Relaxed crystal structures

RbNa2AuO2 (Pnnm), relaxed in r2SCANh:
{"group": "Pnnm", "cell": {"a": 5.621, "b": 9.886, "c": 4.036}, "sites": [["Rb", "2a", 0, 0, 0], ["Na", "4g", 0.4334, 0.2269, 0], ["Au", "2c", 0, 0.5, 0], ["O", "4g", 0.225, 0.6574, 0]]}

Na2HgO2 (I4/mmm), relaxed in r2SCANh:
{"group": "I4/mmm", "cell": {"a": 3.381, "c": 13.275}, "sites": [["Na", "4e", 0, 0, 0.3224], ["Hg", "2a", 0, 0, 0], ["O", "4e", 0, 0, 0.1482]]}

Na2HgO2 (Fddd), relaxed in r2SCANh:
{"group": "Fddd", "origin": 1, "cell": {"a": 7.421, "b": 8.84, "c": 9.657}, "sites": [["Na", "16g", 0, 0, 0.343], ["Hg", "8a", 0, 0, 0], ["O", "16e", 0.2671, 0, 0]]}

Na2BeGeO4 (I-4), relaxed in r2SCANh:
{"group": "I-4", "cell": {"a": 4.964, "c": 7.163}, "sites": [["Na", "2b", 0, 0, 0.5], ["Na", "2d", 0, 0.5, 0.75], ["Be", "2c", 0, 0.5, 0.25], ["Ge", "2a", 0, 0, 0], ["O", "8g", 0.1495, 0.2577, 0.1311]]}

KNaO (P4/nmm), relaxed in r2SCANh:
{"group": "P4/nmm", "origin": 2, "cell": {"a": 3.954, "c": 6.157}, "sites": [["Na", "2a", 0.75, 0.25, 0], ["K", "2c", 0.25, 0.25, 0.6358], ["O", "2c", 0.25, 0.25, 0.2063]]}

KNaO (P-43m), relaxed in r2SCANh:
{"group": "P-43m", "cell": {"a": 5.937}, "sites": [["Na", "1a", 0, 0, 0], ["Na", "3d", 0.5, 0, 0], ["K", "1b", 0.5, 0.5, 0.5], ["K", "3c", 0, 0.5, 0.5], ["O", "4e", 0.2336, 0.2336, 0.2336]]}

Na2SrO2 (Fdd2), relaxed in r2SCANh:
{"group": "Fdd2", "cell": {"a": 8.534, "b": 7.826, "c": 10.145}, "sites": [["Na", "8a", 0, 0, 0.375], ["Na", "8a", 0, 0, 0.6377], ["Sr", "8a", 0, 0, 0.0657], ["O", "16b", 0.2656, 0.9757, -0.0195]]}

KNaO (I-4), relaxed in r2SCANh:
{"group": "I-4", "cell": {"a": 5.967, "c": 11.9}, "sites": [["Na", "2a", 0, 0, 0], ["Na", "2c", 0, 0.5, 0.25], ["Na", "4f", 0, 0.5, 1.0087], ["K", "2b", 0, 0, 0.5], ["K", "2d", 0, 0.5, 0.75], ["K", "4e", 0, 0, 0.2511], ["O", "8g", 0.2225, 0.2534, 0.1175]]}

KNaO (Fddd), relaxed in r2SCANh:
{"group": "Fddd", "origin": 1, "cell": {"a": 8.423, "b": 8.459, "c": 11.89}, "sites": [["Na", "16g", 0, 0, 0.3813], ["K", "16g", 0, 0, 0.1254], ["O", "16e", 0.2742, 0, 0]]}
